Relaxed structures: P4/mbm YB4(001) on R-3m PdCoO2(01-15)

2 cells of YB4(001) on 5 of PdCoO2(01-15), with [1-10] along [50-5-1]; the film is strained by +1.1% and −0.8% in the plane and +0.2% along its normal. The learned potential PET-MAD placed the film on the substrate, for up to three pairs of terminations. DFT then relaxed up to 6 Å on each side of the interface, with the rest of the substrate held and the rest of the film rigid, and the same atoms of each slab alone.

The interface (96 B, 30 Co, 60 O, 30 Pd and 24 Y atoms), relaxed in r2SCAN+rVV10:
240
Lattice="-7.0425 -7.1764 0 7.0425 -7.1764 0 0 0 38.4" pbc="T T F"
O -4.227 -9.588 7.534
O -1.41 -9.588 7.534
O 1.407 -9.588 7.534
O 4.224 -9.588 7.534
O -0.002 -2.412 7.534
Co -5.635 -8.421 7.752
Co -2.818 -8.421 7.752
Co -0.001 -8.421 7.752
Co 2.816 -8.421 7.752
Co 5.633 -8.421 7.752
O -4.226 -7.181 7.781
O -1.409 -7.181 7.781
O 1.408 -7.181 7.781
O 4.225 -7.181 7.781
O -0.001 -0.005 7.781
Pd -1.41 -11.152 8.7
Pd 1.407 -11.152 8.7
Pd -2.819 -3.976 8.7
Pd -0.002 -3.976 8.7
Pd 2.815 -3.976 8.7
Co -0.001 -14.111 9.637
O -5.634 -8.175 9.563
O -2.817 -8.175 9.563
O 0 -8.175 9.563
O 2.817 -8.175 9.563
O 5.634 -8.175 9.563
Co -4.227 -6.935 9.637
Co -1.41 -6.935 9.637
Co 1.407 -6.935 9.637
Co 4.224 -6.935 9.637
O -1.409 -12.859 9.767
O 1.408 -12.859 9.767
O -2.817 -5.682 9.767
O 0 -5.682 9.767
O 2.817 -5.682 9.767
Pd -2.818 -9.823 10.684
Pd -0.001 -9.823 10.684
Pd 2.816 -9.823 10.684
Pd -1.409 -2.647 10.684
Pd 1.408 -2.647 10.684
O 0 -13.961 11.541
O -4.225 -6.784 11.541
O -1.408 -6.784 11.541
O 1.409 -6.784 11.541
O 4.226 -6.784 11.541
Co -1.409 -12.724 11.663
Co 1.408 -12.724 11.663
Co -2.818 -5.547 11.663
Co -0.001 -5.547 11.663
Co 2.816 -5.547 11.663
O -2.817 -11.47 11.799
O 0 -11.47 11.799
O 2.817 -11.47 11.799
O -1.408 -4.293 11.799
O 1.409 -4.293 11.799
Pd -4.226 -8.426 12.671
Pd -1.409 -8.426 12.671
Pd 1.409 -8.426 12.671
Pd 4.226 -8.426 12.671
Pd 0 -1.25 12.671
O -1.413 -12.582 13.54
O -2.812 -5.371 13.542
O 1.421 -12.576 13.551
O -0.003 -5.388 13.557
O 2.803 -5.407 13.56
Co -2.829 -11.335 13.665
Co 0.011 -11.327 13.664
Co 2.828 -11.296 13.69
O -1.408 -10.095 13.745
Co -1.403 -4.123 13.723
Co 1.397 -4.143 13.705
O 1.418 -10.056 13.838
O 2.8 -2.898 13.823
O -2.808 -2.865 13.857
O 0.002 -2.872 13.869
Pd -2.845 -7.075 14.541
Pd 0.052 -7.068 14.616
Pd 5.615 -7.079 14.633
Pd -5.628 -7.066 14.658
Pd 2.8 -7.035 14.721
O -2.816 -11.198 15.534
O -0.002 -11.191 15.527
O 2.838 -11.14 15.563
Co -1.405 -9.947 15.597
O -1.405 -3.987 15.637
O 1.394 -3.999 15.615
Co -4.211 -9.925 15.712
Co 1.416 -9.916 15.742
O -2.829 -8.702 15.662
O 0.034 -8.699 15.744
Co 4.25 -9.853 15.761
Co 0.016 -2.717 15.782
O -1.384 -1.468 15.843
O 2.796 -8.624 15.937
O 1.442 -1.482 15.888
Pd -0.079 -12.932 16.503
Pd -1.459 -6.037 16.51
Pd -4.157 -5.714 16.496
Pd 1.27 -5.659 16.73
Pd 4.212 -5.698 16.651
O -1.423 -9.757 17.44
Co -2.575 -8.308 17.445
Co -0.212 -8.401 17.564
O 1.304 -9.674 17.739
O -4.022 -9.621 17.661
O 4.267 -9.552 17.726
Co -5.448 -8.415 17.795
O -4.014 -7.182 17.785
O 0.118 -2.523 17.8
Co 2.714 -8.377 17.894
Co 5.712 -8.388 17.911
O -6.942 -7.249 17.898
O 1.202 -7.204 17.955
O 4.199 -7.173 18.021
Pd -3.688 -4.065 18.398
Pd 2.711 -4.409 18.463
Pd 1.29 -12.527 18.57
Pd -1.314 -11.726 18.616
Pd -1.015 -4.63 18.602
O -1.586 -7.88 19.072
Y -3.249 -6.301 19.809
Y 1.017 -10.352 19.911
Y 0.223 -6.846 19.949
Y 0.905 -3.218 19.943
Y -2.552 -9.653 19.982
Y 3.785 -6.211 19.982
Y 0.043 -14.201 20.14
Y 4.589 -9.61 20.12
B -4.77 -8.313 20.639
B 2.391 -8.291 20.64
B -1.185 -11.87 20.667
B -1.172 -4.709 20.665
B 1.729 -12.51 21.926
B 0.057 -12.133 21.913
B -2.424 -11.602 21.926
B -0.914 -10.617 21.903
B -4.452 -9.552 21.901
B 2.608 -9.541 21.911
B 1.103 -8.548 21.88
B -3.469 -8.025 21.894
B 3.583 -8.016 21.944
B -4.971 -7.037 21.889
B 2.088 -7.029 21.896
B -1.447 -5.963 21.906
B 5.592 -5.938 21.949
B 1.74 -5.331 21.932
B 0.068 -4.967 21.913
B -2.422 -4.446 21.909
B 2.946 -4.066 21.944
B -0.912 -3.463 21.945
B 1.094 -1.397 21.939
B 2.954 -11.243 21.963
B -0.571 -8.916 21.954
B -1.798 -7.662 22.016
B 5.242 -7.647 22.024
B -0.572 -1.763 22.006
B -1.18 -11.858 23.108
B -4.698 -8.285 23.089
B 2.324 -8.284 23.093
B -1.186 -4.727 23.101
Y 1.047 -10.553 23.916
Y -2.47 -9.603 23.933
Y 4.564 -9.617 23.95
Y 0.106 -6.974 23.936
Y -3.414 -6.024 23.915
Y 3.635 -6.026 23.93
Y 1.047 -3.38 23.934
Y 0.112 -14.144 23.954
B -1.18 -11.872 24.735
B -4.699 -8.289 24.725
B 2.331 -8.29 24.726
B -1.185 -4.71 24.731
B 1.733 -12.522 25.923
B 0.052 -12.17 25.924
B -2.417 -11.59 25.923
B 2.945 -11.234 25.924
B -0.897 -10.63 25.925
B -4.452 -9.547 25.921
B 2.591 -9.547 25.921
B -0.564 -8.921 25.924
B 1.097 -8.544 25.924
B -3.464 -8.034 25.924
B 3.578 -8.034 25.924
B -1.802 -7.664 25.922
B 5.241 -7.664 25.922
B -4.952 -7.034 25.924
B 2.09 -7.034 25.924
B -1.466 -5.953 25.922
B 5.577 -5.953 25.922
B 1.733 -5.346 25.923
B 0.052 -4.994 25.924
B -2.417 -4.413 25.923
B 2.945 -4.057 25.924
B -0.897 -3.453 25.925
B -0.564 -1.744 25.924
B 1.097 -1.368 25.924
B -1.182 -11.88 27.125
B -4.705 -8.291 27.125
B 2.338 -8.291 27.125
B -1.182 -4.704 27.125
Y 0.13 -14.126 27.922
Y 1.02 -10.537 27.921
Y -2.505 -9.642 27.92
Y 4.538 -9.642 27.92
Y 0.13 -6.949 27.922
Y -3.386 -6.051 27.921
Y 3.656 -6.051 27.921
Y 1.02 -3.36 27.921
B -1.185 -11.881 28.777
B -4.707 -8.293 28.777
B 2.335 -8.293 28.777
B -1.185 -4.705 28.777
B 1.748 -12.498 29.709
B 2.921 -11.268 29.707
B -0.602 -8.909 29.707
B -1.774 -7.681 29.713
B 5.269 -7.681 29.713
B 1.748 -5.322 29.709
B 2.921 -4.091 29.707
B -0.602 -1.732 29.707
B 0.119 -12.156 29.904
B -2.495 -11.62 29.901
B -0.934 -10.56 29.905
B -4.455 -9.615 29.899
B 2.587 -9.615 29.899
B 1.026 -8.567 29.898
B -3.401 -8.03 29.909
B 3.641 -8.03 29.909
B -4.96 -6.973 29.907
B 2.083 -6.973 29.907
B -1.441 -6.026 29.9
B 5.602 -6.026 29.9
B 0.119 -4.979 29.904
B -2.495 -4.444 29.901
B -0.934 -3.384 29.905
B 1.026 -1.391 29.898
B -1.188 -11.883 30.842
B -4.712 -8.297 30.843
B 2.33 -8.297 30.843
B -1.188 -4.706 30.842

The strained slab of P4/mbm YB4(001) alone (96 B and 24 Y atoms), relaxed in r2SCAN+rVV10:
120
Lattice="-7.0425 -7.1764 0 7.0425 -7.1764 0 0 0 24" pbc="T T F"
Y 0.115 -14.077 6.644
Y 1.032 -10.487 6.643
Y -2.491 -9.563 6.644
Y 4.552 -9.563 6.644
Y 0.115 -6.9 6.644
Y -3.407 -5.972 6.644
Y 3.635 -5.972 6.644
Y 1.032 -3.311 6.643
B -1.188 -11.819 7.121
B -4.709 -8.231 7.122
B 2.334 -8.231 7.122
B -1.188 -4.643 7.121
B 1.713 -12.464 8.436
B 0.045 -12.102 8.422
B -2.42 -11.537 8.423
B 2.955 -11.175 8.437
B -0.911 -10.573 8.426
B -4.432 -9.478 8.427
B 2.61 -9.478 8.427
B -0.567 -8.876 8.436
B 1.101 -8.514 8.423
B -3.476 -7.949 8.423
B 3.566 -7.949 8.423
B -1.809 -7.586 8.437
B 5.234 -7.586 8.436
B -4.985 -6.984 8.427
B 2.057 -6.984 8.427
B -1.464 -5.89 8.426
B 5.578 -5.89 8.426
B 1.713 -5.288 8.437
B 0.045 -4.925 8.422
B -2.42 -4.361 8.423
B 2.955 -3.998 8.437
B -0.911 -3.396 8.426
B -0.567 -1.7 8.436
B 1.101 -1.337 8.423
B -1.187 -11.819 9.623
B -4.709 -8.231 9.624
B 2.334 -8.231 9.624
B -1.187 -4.643 9.623
Y 0.111 -14.079 10.414
Y 1.034 -10.492 10.413
Y -2.485 -9.559 10.414
Y 4.558 -9.559 10.414
Y 0.112 -6.902 10.414
Y -3.409 -5.97 10.413
Y 3.633 -5.97 10.413
Y 1.035 -3.316 10.413
B -1.187 -11.819 11.25
B -4.71 -8.231 11.251
B 2.333 -8.231 11.251
B -1.187 -4.643 11.25
B 1.728 -12.463 12.436
B 0.047 -12.111 12.437
B -2.422 -11.53 12.437
B 2.941 -11.174 12.438
B -0.902 -10.57 12.439
B -4.456 -9.488 12.435
B 2.586 -9.488 12.435
B -0.568 -8.861 12.438
B 1.092 -8.485 12.437
B -3.469 -7.975 12.438
B 3.574 -7.975 12.438
B -1.806 -7.604 12.436
B 5.236 -7.604 12.436
B -4.957 -6.975 12.438
B 2.085 -6.975 12.438
B -1.47 -5.893 12.435
B 5.572 -5.893 12.435
B 1.728 -5.286 12.436
B 0.047 -4.934 12.437
B -2.422 -4.354 12.437
B 2.941 -3.998 12.438
B -0.902 -3.394 12.439
B -0.568 -1.685 12.438
B 1.092 -1.309 12.437
B -1.187 -11.82 13.639
B -4.709 -8.232 13.639
B 2.333 -8.232 13.639
B -1.187 -4.644 13.639
Y 0.126 -14.066 14.435
Y 1.016 -10.477 14.435
Y -2.509 -9.582 14.433
Y 4.533 -9.582 14.433
Y 0.126 -6.89 14.435
Y -3.391 -5.992 14.434
Y 3.652 -5.992 14.434
Y 1.016 -3.301 14.435
B -1.189 -11.822 15.291
B -4.712 -8.233 15.29
B 2.331 -8.233 15.29
B -1.189 -4.645 15.291
B 1.743 -12.439 16.223
B 2.917 -11.208 16.221
B -0.606 -8.849 16.221
B -1.778 -7.621 16.227
B 5.264 -7.621 16.227
B 1.743 -5.263 16.223
B 2.917 -4.032 16.221
B -0.606 -1.673 16.221
B 0.114 -12.096 16.418
B -2.5 -11.561 16.414
B -0.938 -10.501 16.419
B -4.46 -9.556 16.413
B 2.583 -9.556 16.413
B 1.022 -8.508 16.411
B -3.406 -7.97 16.423
B 3.637 -7.97 16.423
B -4.964 -6.913 16.42
B 2.078 -6.913 16.42
B -1.445 -5.967 16.414
B 5.597 -5.967 16.414
B 0.114 -4.92 16.418
B -2.5 -4.384 16.414
B -0.938 -3.324 16.419
B 1.022 -1.331 16.411
B -1.192 -11.823 17.356
B -4.717 -8.238 17.356
B 2.326 -8.238 17.356
B -1.193 -4.647 17.356

The interface (96 B, 30 Co, 60 O, 30 Pd and 24 Y atoms), relaxed in r2SCAN+rVV10:
240
Lattice="-7.0425 -7.1764 0 7.0425 -7.1764 0 0 0 38.4" pbc="T T F"
Pd -1.403 -11.126 7.418
Pd 1.414 -11.126 7.418
Pd -2.811 -3.949 7.418
Pd 0.006 -3.949 7.418
Pd 2.823 -3.949 7.418
O -5.636 -8.21 8.093
O -2.819 -8.21 8.093
O -0.002 -8.21 8.093
O 2.815 -8.21 8.093
O 5.632 -8.21 8.093
Co -0.001 -14.216 8.3
Co -4.226 -7.04 8.3
Co -1.409 -7.04 8.3
Co 1.408 -7.04 8.3
Co 4.224 -7.04 8.3
O -5.636 -5.755 8.355
O -2.819 -5.755 8.355
O -0.002 -5.755 8.355
O 2.816 -5.755 8.355
O 5.633 -5.755 8.355
Pd -2.818 -9.776 9.304
Pd -0.001 -9.776 9.304
Pd 2.816 -9.776 9.304
Pd -1.409 -2.599 9.304
Pd 1.408 -2.599 9.304
O -0.001 -13.979 10.137
O -4.226 -6.803 10.137
O -1.409 -6.803 10.137
O 1.408 -6.803 10.137
O 4.225 -6.803 10.137
Co -1.41 -12.728 10.253
Co 1.407 -12.728 10.253
Co -2.819 -5.551 10.253
Co -0.002 -5.551 10.253
Co 2.815 -5.551 10.253
O -2.818 -11.475 10.391
O -0.001 -11.475 10.391
O 2.816 -11.475 10.391
O -1.409 -4.298 10.391
O 1.408 -4.298 10.391
Pd -4.226 -8.441 11.282
Pd -1.409 -8.441 11.282
Pd 1.409 -8.441 11.282
Pd 4.226 -8.441 11.282
Pd 0 -1.264 11.282
O -1.408 -12.585 12.138
O 1.409 -12.585 12.138
O -2.817 -5.409 12.138
O 0 -5.409 12.138
O 2.817 -5.409 12.138
Co -2.818 -11.339 12.276
Co -0.001 -11.339 12.276
Co 2.816 -11.339 12.276
Co -1.41 -4.162 12.276
Co 1.407 -4.162 12.276
O -1.409 -10.085 12.4
O 1.408 -10.085 12.4
O -2.817 -2.908 12.4
O 0 -2.908 12.4
O 2.817 -2.908 12.4
Pd -5.634 -7.044 13.28
Pd -2.817 -7.044 13.28
Pd 0 -7.044 13.28
Pd 2.817 -7.044 13.28
Pd 5.634 -7.044 13.28
O -2.814 -11.201 14.157
O 0.002 -11.183 14.159
O 2.816 -11.186 14.16
O -1.414 -4.027 14.159
O 1.408 -4.021 14.155
Co -4.224 -9.947 14.281
Co -1.41 -9.934 14.282
Co 1.411 -9.931 14.288
Co 4.226 -9.948 14.297
Co -0.005 -2.774 14.284
O -2.817 -8.687 14.402
O -0.004 -8.681 14.413
O 2.828 -8.686 14.424
O -1.415 -1.519 14.423
O 1.407 -1.526 14.401
Pd 0.004 -12.848 15.25
Pd 1.409 -5.689 15.25
Pd -4.227 -5.664 15.26
Pd -1.425 -5.67 15.296
Pd 4.235 -5.688 15.274
O -4.221 -9.806 16.161
O -1.418 -9.764 16.16
O 1.406 -9.792 16.166
O 4.232 -9.816 16.209
O 0 -2.656 16.166
Co -5.64 -8.572 16.275
Co 2.835 -8.552 16.308
Co 5.641 -8.573 16.308
Co -2.827 -8.537 16.28
Co -0.012 -8.53 16.292
O -4.245 -7.312 16.335
O 1.414 -7.326 16.348
O 0.003 -0.166 16.312
O -1.425 -7.279 16.463
O 4.249 -7.311 16.451
Pd -1.426 -11.419 17.225
Pd 2.847 -4.304 17.234
Pd 1.421 -11.449 17.277
Pd -0.012 -4.331 17.261
Pd -2.815 -4.262 17.397
Co 0.019 -14.219 18.177
O -2.875 -8.47 18.174
O 2.864 -8.45 18.227
O -5.671 -8.43 18.214
O -0.033 -8.435 18.192
O 5.706 -8.437 18.247
Co -4.263 -7.203 18.265
Co 1.421 -7.177 18.271
O 2.851 -5.966 18.312
O 5.665 -5.863 18.339
Co -1.492 -7.196 18.45
Co 4.315 -7.159 18.405
O 0.005 -5.957 18.48
O -5.646 -5.874 18.48
O -2.858 -5.888 18.562
Y -3.497 -9.39 20.059
Y 3.539 -9.409 20.06
Y 0.067 -1.541 20.084
Y -0.713 -12.138 20.186
Y -0.815 -4.955 20.198
Y 0.136 -8.579 20.308
Y -4.306 -5.664 20.269
Y 2.661 -5.788 20.382
B 4.807 -7.189 20.73
B -2 -7.221 20.754
B 1.386 -3.599 20.825
B 1.407 -10.729 20.851
B -1.504 -10.141 22.04
B -1.856 -8.447 22.033
B 5.165 -8.439 21.985
B -5.03 -7.806 22.018
B -3.343 -7.46 21.989
B 6.144 -6.926 21.977
B -2.369 -5.946 22.03
B 4.657 -5.94 22.03
B -1.524 -2.954 22.015
B 1.664 -2.33 22.046
B 1.125 -12.001 22.092
B -2.744 -11.411 22.055
B 2.643 -11.025 22.104
B 0.171 -10.491 22.101
B 1.692 -9.514 22.116
B 3.672 -7.466 22.075
B -0.871 -6.913 22.09
B -6.265 -6.54 22.05
B 1.098 -4.816 22.113
B -2.737 -4.237 22.065
B 2.627 -3.839 22.082
B 0.15 -3.307 22.082
B 2.01 -7.81 22.156
B 0.78 -6.532 22.177
B -2.14 -7.196 23.233
B 4.935 -7.194 23.222
B 1.399 -10.766 23.292
B 1.398 -3.558 23.276
Y 0.109 -1.317 24.042
Y -0.825 -12.096 24.064
Y -3.415 -9.445 24.062
Y 3.632 -9.445 24.075
Y 0.108 -8.502 24.102
Y -4.346 -5.851 24.059
Y 2.698 -5.849 24.09
Y -0.825 -4.914 24.069
B 1.401 -10.768 24.898
B -2.134 -7.18 24.872
B 4.934 -7.184 24.867
B 1.404 -3.577 24.89
B 1.118 -12.016 26.071
B -2.725 -11.409 26.072
B 2.636 -11.057 26.074
B 0.167 -10.477 26.073
B -1.513 -10.121 26.074
B 1.687 -9.517 26.075
B -1.867 -8.434 26.071
B 5.175 -8.434 26.071
B -5.022 -7.808 26.074
B 2.021 -7.808 26.074
B -3.362 -7.431 26.073
B 3.681 -7.431 26.073
B -0.88 -6.921 26.074
B 6.163 -6.921 26.074
B -6.26 -6.551 26.072
B 0.783 -6.551 26.072
B -2.368 -5.921 26.074
B 4.675 -5.921 26.074
B 1.119 -4.84 26.071
B -2.725 -4.232 26.072
B 2.636 -3.881 26.074
B 0.167 -3.3 26.073
B -1.513 -2.944 26.074
B 1.687 -2.34 26.075
B 1.402 -10.767 27.275
B -2.12 -7.178 27.275
B 4.922 -7.178 27.275
B 1.402 -3.59 27.275
Y -0.802 -12.115 28.071
Y -3.438 -9.424 28.071
Y 3.605 -9.424 28.071
Y 0.08 -8.528 28.07
Y -4.328 -5.836 28.071
Y 2.715 -5.836 28.071
Y -0.802 -4.938 28.071
Y 0.08 -1.352 28.07
B 1.4 -10.768 28.927
B -2.123 -7.18 28.926
B 4.92 -7.18 28.926
B 1.4 -3.591 28.927
B -2.711 -11.385 29.859
B -1.537 -10.155 29.857
B -5.06 -7.796 29.857
B 1.983 -7.796 29.857
B -6.232 -6.567 29.863
B 0.811 -6.567 29.863
B -2.711 -4.209 29.859
B -1.537 -2.978 29.857
B -1.871 -8.502 30.049
B 5.172 -8.502 30.049
B -3.432 -7.454 30.047
B 3.611 -7.454 30.047
B 1.144 -12.09 30.05
B 2.703 -11.043 30.054
B 0.089 -10.507 30.051
B 1.651 -9.447 30.055
B -0.817 -6.917 30.059
B 6.226 -6.917 30.059
B -2.375 -5.86 30.056
B 4.667 -5.86 30.056
B 1.144 -4.913 30.05
B 2.703 -3.866 30.054
B 0.089 -3.331 30.051
B 1.651 -2.27 30.055
B 1.396 -10.769 30.992
B -2.128 -7.184 30.992
B 4.915 -7.184 30.992
B 1.396 -3.593 30.992

The interface (96 B, 30 Co, 60 O, 30 Pd and 24 Y atoms), relaxed in r2SCAN+rVV10:
240
Lattice="-7.0425 -7.1764 0 7.0425 -7.1764 0 0 0 38.4" pbc="T T F"
O -4.227 -9.588 7.397
O -1.41 -9.588 7.397
O 1.407 -9.588 7.397
O 4.224 -9.588 7.397
O -0.002 -2.412 7.397
Co -5.635 -8.421 7.616
Co -2.818 -8.421 7.616
Co -0.001 -8.421 7.616
Co 2.816 -8.421 7.616
Co 5.633 -8.421 7.616
O -4.226 -7.181 7.644
O -1.409 -7.181 7.644
O 1.408 -7.181 7.644
O 4.225 -7.181 7.644
O -0.001 -0.005 7.644
Pd -1.41 -11.152 8.564
Pd 1.407 -11.152 8.564
Pd -2.819 -3.976 8.564
Pd -0.002 -3.976 8.564
Pd 2.815 -3.976 8.564
O -5.634 -8.175 9.427
O -2.817 -8.175 9.427
O 0 -8.175 9.427
O 2.817 -8.175 9.427
O 5.634 -8.175 9.427
Co -0.001 -14.111 9.501
Co -4.227 -6.935 9.501
Co -1.41 -6.935 9.501
Co 1.407 -6.935 9.501
Co 4.224 -6.935 9.501
O -1.409 -12.859 9.631
O 1.408 -12.859 9.631
O -2.817 -5.682 9.631
O 0 -5.682 9.631
O 2.817 -5.682 9.631
Pd -2.818 -9.823 10.548
Pd -0.001 -9.823 10.548
Pd 2.816 -9.823 10.548
Pd -1.409 -2.647 10.548
Pd 1.408 -2.647 10.548
O 0 -13.961 11.405
O -4.225 -6.784 11.405
O -1.408 -6.784 11.405
O 1.409 -6.784 11.405
O 4.226 -6.784 11.405
Co -1.409 -12.724 11.527
Co 1.408 -12.724 11.527
Co -2.818 -5.547 11.527
Co -0.001 -5.547 11.527
Co 2.816 -5.547 11.527
O -2.817 -11.47 11.662
O 0 -11.47 11.662
O 2.817 -11.47 11.662
O -1.408 -4.293 11.662
O 1.409 -4.293 11.662
Pd -4.226 -8.426 12.534
Pd -1.409 -8.426 12.534
Pd 1.409 -8.426 12.534
Pd 4.226 -8.426 12.534
Pd 0 -1.25 12.534
O -1.409 -12.565 13.415
O 1.406 -12.582 13.424
O -2.819 -5.4 13.413
O 0.009 -5.399 13.411
O 2.82 -5.384 13.42
Co -2.815 -11.308 13.544
Co -1.403 -4.15 13.535
Co 1.408 -4.143 13.545
Co 0.004 -11.326 13.55
Co 2.81 -11.343 13.553
O -1.397 -10.071 13.659
O 1.41 -10.081 13.678
O -2.822 -2.916 13.651
O 0.003 -2.894 13.66
O 2.811 -2.887 13.669
Pd 0.039 -7.059 14.511
Pd -2.833 -7.047 14.515
Pd 2.823 -7.031 14.523
Pd 5.637 -7.04 14.508
Pd -5.639 -7.04 14.566
O -2.82 -11.141 15.424
O -1.396 -4.014 15.411
O 1.405 -3.987 15.438
O 0.008 -11.177 15.455
O 2.805 -11.231 15.468
Co 4.205 -9.955 15.519
Co -4.252 -9.897 15.547
Co -1.377 -9.896 15.548
Co 1.409 -9.931 15.56
O -2.815 -8.692 15.592
O 2.818 -8.706 15.588
Co 0.006 -2.747 15.557
O -1.427 -1.525 15.58
O 0.039 -8.658 15.678
O 1.389 -1.472 15.71
Pd -1.329 -5.732 16.411
Pd 4.231 -5.635 16.485
Pd -0.017 -12.848 16.579
Pd 1.406 -5.617 16.601
Pd -4.268 -5.709 16.738
O -4.3 -9.762 17.436
O 4.146 -9.754 17.42
O -1.369 -9.733 17.415
Co -2.876 -8.505 17.445
Co 2.815 -8.351 17.408
Co -1.418 -1.448 17.419
O 1.465 -9.712 17.457
O -1.4 -7.329 17.542
O -0.037 -2.684 17.461
O 4.279 -7.296 17.558
Co 0.049 -8.499 17.744
O 6.91 -7.287 17.755
O 1.476 -7.19 17.797
Co 1.267 -1.339 17.769
O -4.215 -7.352 17.93
Pd -2.525 -4.494 18.357
Pd -1.822 -11.435 18.538
Pd 0.753 -12.47 19.297
Pd 0.05 -4.497 19.257
Y 2.37 -10.117 19.375
Y 5.354 -6.984 19.463
Pd 2.307 -6.055 19.51
Y 2.627 -2.855 19.521
Y -1.866 -7.12 19.579
B 0.25 -8.587 19.973
B 0.606 -1.363 19.975
B -3.173 -5.013 20.147
B 4.092 -4.923 20.067
B -0.809 -1.652 21.149
B 1.589 -8.295 21.203
B 0.138 -7.305 21.247
B 0.973 -11.495 21.346
B 0.574 -9.809 21.261
B 4.523 -9.182 21.287
B -0.879 -8.849 21.298
B -5.375 -8.281 21.332
B 3.302 -7.969 21.302
B -6.83 -7.304 21.251
B 3.649 -6.256 21.306
B -0.24 -5.603 21.276
B -1.902 -5.197 21.338
B -4.418 -4.729 21.323
B 2.654 -4.738 21.304
B 1.001 -4.319 21.339
B -2.877 -3.712 21.292
B 0.633 -2.639 21.254
B -0.198 -12.794 21.362
B -1.873 -12.419 21.39
B -2.841 -10.914 21.354
B -2.543 -9.184 21.448
B -3.439 -6.23 21.37
B -3.723 -7.952 21.484
B 0.384 -8.545 22.439
B 0.37 -1.389 22.433
B -3.159 -4.955 22.495
B 3.875 -5.01 22.492
Y -0.921 -10.849 23.348
Y 2.603 -9.871 23.292
Y 5.172 -7.263 23.287
Y 1.638 -6.282 23.348
Y -0.911 -3.658 23.327
Y 2.599 -2.706 23.326
Y -1.868 -7.249 23.353
Y -5.385 -6.29 23.378
B 0.375 -8.56 24.09
B -3.161 -4.964 24.115
B 3.865 -4.989 24.112
B 0.346 -1.389 24.086
B -0.245 -12.796 25.296
B 0.967 -11.508 25.298
B -2.876 -10.904 25.298
B 0.612 -9.821 25.294
B -2.542 -9.195 25.297
B 4.5 -9.195 25.297
B -0.882 -8.818 25.297
B -5.443 -8.308 25.298
B 1.6 -8.308 25.298
B -3.78 -7.938 25.296
B 3.262 -7.938 25.296
B 0.112 -7.308 25.298
B -3.444 -6.226 25.295
B 3.598 -6.226 25.295
B -0.245 -5.619 25.296
B -1.927 -5.268 25.297
B 5.116 -5.268 25.297
B -4.396 -4.687 25.296
B 2.647 -4.687 25.296
B 0.967 -4.331 25.298
B -2.876 -3.727 25.298
B 0.612 -2.645 25.294
B -0.882 -1.642 25.297
B 0.112 -0.132 25.298
B 0.359 -8.566 26.492
B -3.16 -4.978 26.491
B 3.882 -4.978 26.491
B 0.359 -1.389 26.492
Y -0.948 -10.819 27.334
Y 2.582 -9.89 27.323
Y -1.869 -7.246 27.322
Y 5.173 -7.246 27.322
Y -5.376 -6.315 27.332
Y 1.667 -6.315 27.332
Y -0.949 -3.642 27.334
Y 2.582 -2.714 27.323
B 0.357 -8.567 28.113
B -3.162 -4.979 28.112
B 3.881 -4.979 28.112
B 0.357 -1.39 28.113
B -2.56 -9.201 29.191
B 4.482 -9.201 29.191
B -3.771 -7.934 29.194
B 3.272 -7.934 29.194
B -0.243 -12.778 29.26
B 0.96 -11.534 29.258
B -2.941 -10.889 29.31
B 0.646 -9.813 29.311
B -0.896 -8.802 29.316
B -5.435 -8.332 29.315
B 1.607 -8.332 29.315
B 0.067 -7.322 29.314
B -3.386 -6.245 29.309
B 3.656 -6.245 29.309
B -0.243 -5.601 29.26
B -1.929 -5.267 29.31
B 5.113 -5.267 29.31
B -4.396 -4.692 29.312
B 2.646 -4.692 29.312
B 0.96 -4.357 29.258
B -2.941 -3.713 29.31
B 0.646 -2.637 29.311
B -0.896 -1.625 29.316
B 0.067 -0.146 29.314
B 0.356 -8.568 30.573
B -3.163 -4.979 30.569
B 3.879 -4.979 30.569
B 0.356 -1.392 30.573
Y -1.012 -10.752 31
Y -5.317 -6.381 30.996
Y 1.726 -6.381 30.996
Y -1.012 -3.576 31
